Relaxed surfaces of Y3P (P63/mmc)

Miller indices refer to the conventional cell with roughly a = 3.7 Å, c = 18.5 Å. A slab's termination, or an adsorbate's site, needn't be the most stable one. Unless it was free, the lattice is the bulk crystal's, which may come from another functional.

A (0001) slab (2 P and 6 Y atoms, net moment 0.8 μB), relaxed in PBEsol with the first 3 atoms held:
8
Lattice="3.7614 0 0 -1.8807 3.2575 0 0 0 30.7185" pbc="T T F"
P 0 0 12.246
Y 0 2.172 13.876
Y 1.881 1.086 16.843
Y 0 2.172 7.686
Y 1.881 1.086 10.604
Y 0 2.172 19.809
P 0 0 21.446
Y 1.881 1.086 23.025

A (10-10) slab (8 P and 24 Y atoms, net moment 6 μB), relaxed in PBEsol:
32
Lattice="3.7614 0 0 0 18.3859 0 0 0 29.4159" pbc="T T F"
Y 1.881 13.789 8.175
Y 0 10.835 8.932
Y 0 16.744 8.932
P 1.881 0.15 9.636
P 1.881 9.043 9.636
Y 0 1.636 10.894
Y 0 7.557 10.894
Y 0 13.789 11.027
Y 1.881 10.775 11.909
Y 1.881 16.804 11.909
Y 1.881 4.596 12.354
P 0 0.023 13.049
P 0 9.17 13.049
Y 1.881 13.789 14.093
Y 1.881 1.61 14.178
Y 1.881 7.583 14.178
Y 0 10.803 15.238
Y 0 16.776 15.238
Y 0 4.596 15.323
P 1.881 9.216 16.367
P 1.881 18.363 16.367
Y 0 13.789 17.062
Y 0 1.582 17.507
Y 0 7.611 17.507
Y 1.881 4.596 18.389
Y 1.881 10.829 18.522
Y 1.881 16.75 18.522
P 0 9.343 19.78
P 0 18.235 19.78
Y 1.881 1.642 20.484
Y 1.881 7.551 20.484
Y 0 4.596 21.241

A (10-12) slab (8 P and 24 Y atoms, net moment 5.5 μB), relaxed in PBEsol:
32
Lattice="3.7614 0 0 0 19.506 0 0 0 27.6465" pbc="T T F"
Y 0 14.729 7.894
Y 1.881 8.309 8.921
P 0 6.388 8.988
P 1.881 16.236 8.978
Y 0 11.386 9.2
Y 1.881 4.574 9.71
Y 0 1.389 10.079
Y 0 17.311 10.636
Y 1.881 13.938 10.736
Y 0 7.251 11.711
Y 1.881 10.317 11.934
P 1.881 5.374 12.269
P 0 15.166 12.28
Y 1.881 0.298 12.764
Y 0 3.5 12.788
Y 0 12.905 13.811
Y 1.881 16.315 13.836
Y 1.881 6.214 14.858
Y 0 9.416 14.882
P 0 4.34 15.377
P 1.881 14.054 15.367
Y 0 18.903 15.713
Y 1.881 2.463 15.935
Y 0 15.282 16.911
Y 1.881 11.909 17.01
Y 1.881 8.325 17.568
Y 0 5.14 17.937
Y 1.881 17.834 18.447
Y 0 1.405 18.726
P 1.881 3.326 18.658
P 0 12.984 18.668
Y 1.881 14.491 19.752

A (10-11) slab (8 P and 24 Y atoms, net moment 7.4 μB), relaxed in PBEsol with the first 15 atoms held:
32
Lattice="3.7614 0 0 1.8807 18.6722 0 0 0 29.2163" pbc="T T F"
Y 3.761 3.011 11.944
P 3.761 16.967 12.211
Y 1.881 12.252 12.478
Y 3.761 9.141 13.03
Y 1.881 18.382 13.564
P 1.881 7.347 13.815
Y 3.761 14.984 14.065
Y 3.761 5.553 14.6
Y 1.881 2.442 15.151
P 1.881 16.399 15.419
Y 3.761 11.684 15.686
Y 1.881 8.572 16.237
Y 3.761 17.814 16.772
P 3.761 6.779 17.022
Y 1.881 14.416 17.273
Y 3.761 16.043 7.906
P 1.881 17.659 8.816
Y 3.761 12.847 9.573
Y 1.881 9.759 10.031
Y 1.881 0.222 10.339
P 3.761 7.888 10.438
Y 1.881 15.558 10.83
Y 1.881 6.197 11.382
Y 1.881 5.007 17.863
Y 3.761 1.919 18.203
Y 1.881 11.088 18.567
P 3.761 15.717 18.75
Y 3.761 7.991 19.412
Y 1.881 17.34 19.75
P 1.881 6.323 20.415
Y 3.761 4.445 20.806
Y 1.881 1.423 21.037
